Relaxed structures from a DFT study of SiH3(NiPr2) adsorbed on β-Si3N4(0001) with 6.0 OH and 6.0 NH per nm²

They can include metastable forms and reference structures, such as a clean host or a free molecule. Learned potentials proposed many of the starting structures, and made any amorphous part.

A slab (C6H53N61O9Si46), relaxed in r2SCAN+rVV10 with the first 60 atoms held:
175
Lattice="13.1581 0 0 -6.5791 11.3953 0 0 0 29" pbc="T T F"
H 10.907 0.976 5
H 6.859 1.361 5
H 1.971 1.461 5
H 4.328 4.775 5
H 0.28 5.159 5
H 8.55 5.26 5
H -2.251 8.573 5
H 6.859 8.957 5
H 1.971 9.058 5
H 4.546 1.866 5.36
H -0.657 2.727 5.36
H 9.268 3.005 5.359
H -2.033 5.664 5.36
H 5.922 6.525 5.36
H 2.689 6.803 5.359
H 4.546 9.463 5.36
H -0.657 10.323 5.36
H -3.89 10.602 5.359
N 8.772 0 6.197
Si 10.487 0.212 6.197
Si 7.731 1.379 6.197
Si 1.52 2.207 6.197
N -0.203 2.392 6.197
N 4.609 2.426 6.197
N 8.752 2.779 6.197
N 2.193 3.798 6.197
Si 3.908 4.011 6.197
Si 1.152 5.177 6.197
Si 8.099 6.006 6.197
N -1.97 6.225 6.197
N 6.376 6.191 6.197
N 2.173 6.577 6.197
N -4.386 7.597 6.197
Si -2.672 7.809 6.197
Si 7.731 8.975 6.197
Si 1.52 9.804 6.197
N -0.203 9.989 6.197
N 4.609 10.023 6.197
N -4.406 10.375 6.197
N 4.386 0 7.649
N 10.985 1.02 7.649
N 1.97 1.372 7.649
N 6.782 1.406 7.649
Si 5.059 1.591 7.649
Si -1.152 2.42 7.649
Si 9.251 3.586 7.649
N -2.193 3.799 7.649
N 4.406 4.818 7.649
N 0.203 5.205 7.649
N 8.549 5.171 7.649
Si -1.52 5.389 7.649
Si 5.427 6.218 7.649
Si 2.672 7.384 7.649
N 4.386 7.597 7.649
N -2.173 8.617 7.649
N 1.97 8.969 7.649
N 6.782 9.003 7.649
Si 5.059 9.188 7.649
Si -1.152 10.017 7.649
Si -3.908 11.183 7.649
N 8.774 0.004 9.119
Si 10.493 0.2 9.099
Si 7.738 1.391 9.102
Si 1.505 2.21 9.098
N -0.22 2.403 9.099
N 4.614 2.405 9.103
N 8.767 2.79 9.098
N 2.193 3.8 9.123
Si 3.915 3.993 9.099
Si 1.16 5.191 9.099
Si 8.082 6.006 9.097
N -1.966 6.21 9.102
N 6.357 6.192 9.101
N 2.187 6.59 9.1
N 8.768 7.595 9.118
Si -2.67 7.798 9.1
Si 7.738 8.986 9.096
Si 1.51 9.808 9.096
N -0.217 9.989 9.099
N 4.617 10.008 9.1
N -4.399 10.388 9.096
N 11.004 0.997 10.549
N 1.94 1.376 10.55
N 8.519 5.17 10.547
N 1.985 8.988 10.538
N 6.797 9.02 10.548
N 6.8 1.429 10.555
Si 5.08 1.576 10.568
Si -1.164 2.412 10.561
Si 9.244 3.599 10.563
N 4.416 4.787 10.552
N 0.219 5.233 10.552
Si -1.502 5.394 10.568
Si 5.413 6.198 10.563
Si 2.669 7.408 10.56
N -2.184 8.597 10.552
Si 5.077 9.183 10.562
Si -1.159 9.994 10.566
Si -3.914 11.2 10.557
N -2.194 3.806 10.666
N 4.39 7.593 10.664
N -2.197 11.388 10.655
N -0.128 9.995 11.915
Si 10.483 0.226 12.018
Si 7.726 1.344 12.029
Si 1.535 2.22 12.015
N -0.167 2.43 11.967
N 4.565 2.435 11.972
N 8.761 2.725 11.966
Si 3.893 4.013 12.019
Si 1.155 5.162 12.016
Si 8.109 6.008 12.011
N -2.013 6.249 11.988
N 6.406 6.21 11.973
N 2.18 6.537 11.968
Si -2.69 7.833 12.023
Si 7.73 8.952 12.01
Si 1.549 9.819 12.006
N 4.581 10.041 11.974
N -4.409 10.332 11.963
N 8.791 0.002 12.149
N 8.764 7.587 12.144
N 2.194 3.8 12.152
H 4.119 1.81 12.642
H 9.536 2.626 12.622
H -0.468 3.151 12.624
H -2.513 5.619 12.616
H 2.951 6.449 12.63
H 6.105 6.934 12.626
H 4.099 9.423 12.627
H -3.621 10.232 12.603
H -0.618 10.176 12.783
H 1.869 0.425 13.211
H 11.865 1.415 13.223
H 8.459 4.21 13.197
H 5.27 5.198 13.23
H -0.58 5.746 13.193
H 1.851 8.047 13.243
O -2.205 8.791 13.232
H 6.021 9.551 13.233
O 10.953 1.092 13.32
O 2.038 1.377 13.321
H 6.04 1.972 13.27
O 4.356 4.88 13.323
O 0.164 5.129 13.315
O 8.63 5.162 13.309
O 6.753 8.916 13.322
O 2.065 8.991 13.32
O 6.782 1.354 13.355
H -2.329 8.704 14.225
H -0.352 7.658 14.604
H -2.188 11.343 14.566
H -3.272 6.723 15.082
H -4.38 10.463 15.155
H 8.555 7.869 15.271
H -0.41 9.954 15.451
Si -2.995 10.697 15.63
C -0.128 7.858 15.653
C -3.874 7.262 15.815
H 0.955 7.936 15.754
N -2.26 9.131 15.903
C -0.782 9.158 16.108
H -0.455 7.002 16.247
H 8.735 6.52 16.397
C -3.002 8.124 16.717
H 3.544 0.203 16.81
H -2.247 7.48 17.174
H -4.64 9.352 17.456
C -0.384 9.511 17.539
H 0.7 9.607 17.612
C -3.817 8.746 17.848
H -0.83 10.455 17.855
H -0.695 8.732 18.24
H -4.261 7.961 18.463
H -3.201 9.376 18.49

A slab (C6H53N61O9Si46), relaxed in r2SCAN+rVV10 with the first 60 atoms held:
175
Lattice="13.1581 0 0 -6.5791 11.3953 0 0 0 29" pbc="T T F"
H 10.907 0.976 5
H 6.859 1.361 5
H 1.971 1.461 5
H 4.328 4.775 5
H 0.28 5.159 5
H 8.55 5.26 5
H -2.251 8.573 5
H 6.859 8.957 5
H 1.971 9.058 5
H 4.546 1.866 5.36
H -0.657 2.727 5.36
H 9.268 3.005 5.359
H -2.033 5.664 5.36
H 5.922 6.525 5.36
H 2.689 6.803 5.359
H 4.546 9.463 5.36
H -0.657 10.323 5.36
H -3.89 10.602 5.359
N 8.772 0 6.197
Si 10.487 0.212 6.197
Si 7.731 1.379 6.197
Si 1.52 2.207 6.197
N -0.203 2.392 6.197
N 4.609 2.426 6.197
N 8.752 2.779 6.197
N 2.193 3.798 6.197
Si 3.908 4.011 6.197
Si 1.152 5.177 6.197
Si 8.099 6.006 6.197
N -1.97 6.225 6.197
N 6.376 6.191 6.197
N 2.173 6.577 6.197
N -4.386 7.597 6.197
Si -2.672 7.809 6.197
Si 7.731 8.975 6.197
Si 1.52 9.804 6.197
N -0.203 9.989 6.197
N 4.609 10.023 6.197
N -4.406 10.375 6.197
N 4.386 0 7.649
N 10.985 1.02 7.649
N 1.97 1.372 7.649
N 6.782 1.406 7.649
Si 5.059 1.591 7.649
Si -1.152 2.42 7.649
Si 9.251 3.586 7.649
N -2.193 3.799 7.649
N 4.406 4.818 7.649
N 0.203 5.205 7.649
N 8.549 5.171 7.649
Si -1.52 5.389 7.649
Si 5.427 6.218 7.649
Si 2.672 7.384 7.649
N 4.386 7.597 7.649
N -2.173 8.617 7.649
N 1.97 8.969 7.649
N 6.782 9.003 7.649
Si 5.059 9.188 7.649
Si -1.152 10.017 7.649
Si -3.908 11.183 7.649
N 8.773 0.004 9.12
Si 10.493 0.2 9.099
Si 7.738 1.392 9.102
Si 1.504 2.21 9.098
N -0.221 2.402 9.099
N 4.614 2.405 9.103
N 8.767 2.791 9.099
N 2.193 3.799 9.122
Si 3.915 3.993 9.099
Si 1.161 5.19 9.098
Si 8.082 6.006 9.097
N -1.966 6.21 9.101
N 6.357 6.192 9.101
N 2.187 6.589 9.1
N 8.768 7.595 9.118
Si -2.67 7.798 9.1
Si 7.738 8.987 9.096
Si 1.51 9.808 9.097
N -0.217 9.989 9.098
N 4.617 10.008 9.099
N -4.398 10.388 9.097
N 11.002 0.996 10.55
N 1.938 1.375 10.55
N 8.519 5.17 10.549
N 1.986 8.988 10.539
N 6.797 9.024 10.547
N 6.8 1.429 10.556
Si 5.08 1.576 10.567
Si -1.165 2.411 10.561
Si 9.244 3.599 10.564
N 4.416 4.787 10.553
N 0.22 5.231 10.551
Si -1.502 5.394 10.567
Si 5.413 6.197 10.563
Si 2.67 7.408 10.559
N -2.186 8.598 10.552
Si 5.076 9.183 10.561
Si -1.159 9.995 10.564
Si -3.913 11.201 10.557
N -2.194 3.805 10.665
N 4.391 7.593 10.663
N -2.196 11.388 10.652
N -0.131 9.992 11.913
Si 10.479 0.225 12.019
Si 7.724 1.346 12.031
Si 1.534 2.217 12.016
N -0.169 2.43 11.968
N 4.563 2.434 11.972
N 8.761 2.725 11.967
Si 3.891 4.011 12.019
Si 1.156 5.161 12.015
Si 8.11 6.01 12.011
N -2.014 6.25 11.982
N 6.406 6.209 11.974
N 2.183 6.534 11.966
Si -2.69 7.831 12.021
Si 7.73 8.957 12.01
Si 1.545 9.816 12.009
N 4.576 10.04 11.974
N -4.402 10.333 11.968
N 8.762 7.59 12.144
N 8.786 0.001 12.155
N 2.192 3.798 12.151
H 4.113 1.809 12.64
H 9.534 2.631 12.625
H -0.47 3.151 12.624
H -2.498 5.619 12.622
H 2.954 6.445 12.627
H 6.105 6.932 12.627
H 4.089 9.421 12.623
H -3.609 10.223 12.601
H -0.618 10.154 12.786
H 1.886 0.419 13.196
H 11.865 1.414 13.22
H 6.029 1.988 13.242
H 8.462 4.227 13.228
H 5.269 5.196 13.23
H -0.555 5.771 13.222
H 1.855 8.034 13.228
O -2.213 8.778 13.243
H 6.005 9.56 13.2
O 10.953 1.091 13.32
O 2.038 1.373 13.319
O 4.355 4.879 13.323
O 0.171 5.131 13.318
O 8.637 5.18 13.318
O 6.746 8.938 13.316
O 2.057 8.98 13.319
O 6.772 1.373 13.353
H -2.376 8.678 14.23
H -2.368 11.315 14.578
H -4.351 7.538 14.883
H -0.217 10.263 15.049
H -1.692 6.585 15.107
H -0.246 7.612 15.133
H -4.221 9.966 15.481
Si -1.551 10.604 15.591
C -0.969 7.082 15.759
C 8.57 7.909 15.881
H 7.494 8.081 15.917
N -2.394 9.098 15.914
C -3.854 9.21 16.188
H -0.432 6.311 16.314
H 8.805 7.127 16.605
C -1.679 8.047 16.699
H 5.194 0.103 16.767
H -2.446 7.488 17.239
H 0.121 9.135 17.269
C -4.161 9.697 17.602
C -0.718 8.616 17.74
H -5.237 9.826 17.732
H -3.676 10.652 17.811
H -0.3 7.807 18.341
H -3.824 8.971 18.346
H -1.223 9.313 18.41

A slab (C6H53N61O9Si46), relaxed in r2SCAN+rVV10 with the first 60 atoms held:
175
Lattice="13.1581 0 0 -6.5791 11.3953 0 0 0 29" pbc="T T F"
H 10.907 0.976 5
H 6.859 1.361 5
H 1.971 1.461 5
H 4.328 4.775 5
H 0.28 5.159 5
H 8.55 5.26 5
H -2.251 8.573 5
H 6.859 8.957 5
H 1.971 9.058 5
H 4.546 1.866 5.36
H -0.657 2.727 5.36
H 9.268 3.005 5.359
H -2.033 5.664 5.36
H 5.922 6.525 5.36
H 2.689 6.803 5.359
H 4.546 9.463 5.36
H -0.657 10.323 5.36
H -3.89 10.602 5.359
N 8.772 0 6.197
Si 10.487 0.212 6.197
Si 7.731 1.379 6.197
Si 1.52 2.207 6.197
N -0.203 2.392 6.197
N 4.609 2.426 6.197
N 8.752 2.779 6.197
N 2.193 3.798 6.197
Si 3.908 4.011 6.197
Si 1.152 5.177 6.197
Si 8.099 6.006 6.197
N -1.97 6.225 6.197
N 6.376 6.191 6.197
N 2.173 6.577 6.197
N -4.386 7.597 6.197
Si -2.672 7.809 6.197
Si 7.731 8.975 6.197
Si 1.52 9.804 6.197
N -0.203 9.989 6.197
N 4.609 10.023 6.197
N -4.406 10.375 6.197
N 4.386 0 7.649
N 10.985 1.02 7.649
N 1.97 1.372 7.649
N 6.782 1.406 7.649
Si 5.059 1.591 7.649
Si -1.152 2.42 7.649
Si 9.251 3.586 7.649
N -2.193 3.799 7.649
N 4.406 4.818 7.649
N 0.203 5.205 7.649
N 8.549 5.171 7.649
Si -1.52 5.389 7.649
Si 5.427 6.218 7.649
Si 2.672 7.384 7.649
N 4.386 7.597 7.649
N -2.173 8.617 7.649
N 1.97 8.969 7.649
N 6.782 9.003 7.649
Si 5.059 9.188 7.649
Si -1.152 10.017 7.649
Si -3.908 11.183 7.649
Si 10.488 0.202 9.101
Si 7.738 1.389 9.096
Si 1.51 2.211 9.096
N -0.218 2.392 9.099
N 4.617 2.411 9.099
N 8.76 2.791 9.096
N 2.194 3.802 9.119
Si 3.914 3.999 9.099
Si 1.159 5.189 9.102
Si 8.084 6.009 9.097
N -1.965 6.204 9.102
N 6.358 6.201 9.099
N 2.189 6.588 9.099
N -4.386 7.598 9.122
Si -2.664 7.792 9.098
Si 7.739 8.989 9.099
Si 1.503 9.804 9.096
N -0.222 9.991 9.101
N 4.613 10.009 9.103
N -4.392 10.388 9.1
N 2.189 11.393 9.118
N 1.986 1.391 10.537
N 6.796 1.423 10.547
N 4.423 4.797 10.549
N 8.52 5.174 10.548
N 1.94 8.967 10.546
N 10.971 1.003 10.553
Si 5.076 1.587 10.562
Si -1.158 2.397 10.567
Si 9.245 3.603 10.557
N 0.221 5.226 10.554
Si -1.499 5.375 10.567
Si 5.415 6.211 10.562
Si 2.666 7.397 10.563
N -2.163 8.587 10.551
N 6.798 9.031 10.552
Si 5.077 9.195 10.571
Si -1.166 9.997 10.563
Si -3.909 11.206 10.559
N 10.963 3.791 10.656
N 4.386 7.606 10.669
N -2.188 11.392 10.664
N -0.128 2.388 11.918
Si 10.465 0.24 12.024
Si 7.728 1.357 12.009
Si 1.551 2.219 12.007
N 4.582 2.446 11.974
N 8.749 2.736 11.963
Si 3.902 4.024 12.018
Si 1.145 5.142 12.029
Si 8.115 6.017 12.013
N -2.014 6.236 11.97
N 6.412 6.227 11.968
N 2.182 6.522 11.966
Si -2.687 7.812 12.018
Si 7.734 8.96 12.016
Si 1.53 9.805 12.009
N -0.174 10.007 11.974
N 4.568 10.055 11.988
N -4.397 10.333 11.966
N -4.386 7.598 12.149
N 2.182 11.384 12.143
N 2.209 3.799 12.151
H 4.099 1.827 12.627
H 9.537 2.629 12.604
H -2.468 5.612 12.637
H 2.958 6.421 12.62
H 6.113 6.949 12.623
H 4.079 9.424 12.625
H -3.626 10.244 12.628
H -0.473 10.73 12.627
H -0.612 2.571 12.789
H 1.87 0.441 13.23
O 10.917 1.207 13.244
H 6.022 1.956 13.236
H 8.463 4.226 13.213
H 5.285 5.215 13.22
H 1.888 8.007 13.192
H -1.31 8.996 13.23
H 6.022 9.569 13.216
O 6.757 1.325 13.325
O 2.084 1.385 13.311
O 4.373 4.892 13.319
O 8.627 5.179 13.317
H -0.544 5.781 13.253
O -2.224 8.679 13.322
O 6.745 8.926 13.316
O 2.056 8.96 13.307
O 0.193 5.157 13.35
H 10.801 1.058 14.231
H 13.138 0.005 14.838
H 9.061 2.6 14.911
H 10.582 3.521 14.874
H 2.323 11.208 14.919
H -0.09 2.449 15.028
C 9.79 3.135 15.524
Si -0.36 1.16 15.7
H 4.543 10.39 15.758
N 11.065 1.052 15.955
H 9.287 3.991 15.977
C 2.497 10.946 15.963
H 2.194 9.907 16.095
C 3.963 11.11 16.349
H 8.421 0.167 16.583
C 10.368 2.212 16.588
H 0.464 1.083 16.936
H -1.086 3.485 17.058
H 9.533 1.799 17.158
C 11.246 2.984 17.569
C 4.188 10.794 17.826
H 10.657 3.758 18.063
H 3.847 9.783 18.053
H 5.244 10.865 18.093
H 11.661 2.329 18.336
H 10.206 0.087 18.462

A slab (C6H53N61O9Si46), relaxed in r2SCAN+rVV10 with the first 60 atoms held:
175
Lattice="13.1581 0 0 -6.5791 11.3953 0 0 0 29" pbc="T T F"
H 10.907 0.976 5
H 6.859 1.361 5
H 1.971 1.461 5
H 4.328 4.775 5
H 0.28 5.159 5
H 8.55 5.26 5
H -2.251 8.573 5
H 6.859 8.957 5
H 1.971 9.058 5
H 4.546 1.866 5.36
H -0.657 2.727 5.36
H 9.268 3.005 5.359
H -2.033 5.664 5.36
H 5.922 6.525 5.36
H 2.689 6.803 5.359
H 4.546 9.463 5.36
H -0.657 10.323 5.36
H -3.89 10.602 5.359
N 8.772 0 6.197
Si 10.487 0.212 6.197
Si 7.731 1.379 6.197
Si 1.52 2.207 6.197
N -0.203 2.392 6.197
N 4.609 2.426 6.197
N 8.752 2.779 6.197
N 2.193 3.798 6.197
Si 3.908 4.011 6.197
Si 1.152 5.177 6.197
Si 8.099 6.006 6.197
N -1.97 6.225 6.197
N 6.376 6.191 6.197
N 2.173 6.577 6.197
N -4.386 7.597 6.197
Si -2.672 7.809 6.197
Si 7.731 8.975 6.197
Si 1.52 9.804 6.197
N -0.203 9.989 6.197
N 4.609 10.023 6.197
N -4.406 10.375 6.197
N 4.386 0 7.649
N 10.985 1.02 7.649
N 1.97 1.372 7.649
N 6.782 1.406 7.649
Si 5.059 1.591 7.649
Si -1.152 2.42 7.649
Si 9.251 3.586 7.649
N -2.193 3.799 7.649
N 4.406 4.818 7.649
N 0.203 5.205 7.649
N 8.549 5.171 7.649
Si -1.52 5.389 7.649
Si 5.427 6.218 7.649
Si 2.672 7.384 7.649
N 4.386 7.597 7.649
N -2.173 8.617 7.649
N 1.97 8.969 7.649
N 6.782 9.003 7.649
Si 5.059 9.188 7.649
Si -1.152 10.017 7.649
Si -3.908 11.183 7.649
N 8.772 -0.001 9.118
Si 10.493 0.197 9.098
Si 7.74 1.39 9.098
Si 1.505 2.21 9.097
N -0.221 2.399 9.097
N 4.615 2.408 9.101
N 8.765 2.791 9.098
N 2.193 3.799 9.121
Si 3.914 3.996 9.1
Si 1.161 5.19 9.098
Si 8.083 6.009 9.098
N -1.965 6.208 9.099
N 6.357 6.195 9.101
N 2.187 6.59 9.101
N -4.386 7.597 9.12
Si -2.665 7.796 9.099
Si 7.74 8.988 9.099
Si 1.504 9.805 9.099
N -0.221 9.993 9.101
N 4.614 10.004 9.101
N -4.393 10.388 9.1
N 10.997 0.994 10.547
N 1.939 1.375 10.549
N 8.519 5.175 10.549
N 6.801 1.428 10.55
Si 5.08 1.586 10.566
Si -1.169 2.409 10.557
Si 9.243 3.607 10.56
N 4.416 4.79 10.553
N 0.221 5.228 10.551
Si -1.5 5.387 10.562
Si 5.413 6.201 10.566
Si 2.665 7.404 10.565
N -2.163 8.59 10.553
N 1.941 8.973 10.551
N 6.802 9.024 10.551
Si 5.081 9.183 10.565
Si -1.165 10.002 10.566
Si -3.913 11.202 10.563
N 4.386 0 10.656
N -2.195 3.801 10.654
N 4.386 7.596 10.664
Si 10.475 0.222 12.014
Si 7.739 1.36 12.013
Si 1.525 2.219 12.011
N -0.175 2.433 11.96
N 4.567 2.438 11.972
N 8.764 2.735 11.965
Si 3.891 4.012 12.02
Si 1.153 5.158 12.019
Si 8.115 6.015 12.018
N -2.013 6.238 11.969
N 6.41 6.217 11.973
N 2.179 6.531 11.971
Si -2.687 7.816 12.019
Si 7.735 8.957 12.02
Si 1.535 9.817 12.018
N -0.168 10.018 11.972
N 4.572 10.041 11.97
N -4.398 10.331 11.969
N 8.778 0 12.138
N -4.385 7.595 12.146
N 2.191 3.796 12.15
H 9.534 2.645 12.628
H -0.48 3.146 12.623
H -2.477 5.617 12.631
H 2.948 6.442 12.635
H 6.107 6.932 12.634
H 4.107 9.422 12.634
H -3.636 10.266 12.646
H -0.491 10.712 12.648
H 4.146 1.808 12.656
H 1.843 0.419 13.212
H 11.849 1.406 13.237
H 8.447 4.233 13.245
H 5.266 5.194 13.246
O 10.934 1.092 13.317
O 6.789 1.317 13.333
O 2 1.373 13.319
H 6.052 1.945 13.31
O 4.35 4.88 13.325
O 0.172 5.12 13.323
O 8.638 5.182 13.32
H -0.555 5.76 13.25
H 1.866 8.041 13.257
O -2.224 8.667 13.331
O 6.753 8.915 13.322
H -1.311 8.987 13.261
O 2.063 8.989 13.322
H 6.03 9.559 13.254
H 4.391 0.141 14.024
H 2.789 3.234 15.042
H -3.947 10.464 15.208
Si -2.661 11.179 15.409
H 5.468 2.915 15.638
H 1.68 1.169 15.86
H 6.343 1.39 15.865
H -1.615 10.267 15.932
C 2.349 3.176 16.037
H 1.335 3.578 15.982
C 5.853 2.216 16.387
N 3.646 1.086 16.481
C 2.324 1.734 16.54
H 2.922 3.827 16.703
H 6.614 2.729 16.979
C 4.719 1.709 17.273
H 4.274 2.577 17.767
C 1.715 1.64 17.937
H 0.714 2.075 17.947
H -0.85 11.299 17.936
H 1.645 0.599 18.257
C 5.239 0.779 18.367
H 2.315 2.183 18.672
H 4.42 0.433 18.998
H 5.969 1.295 18.995
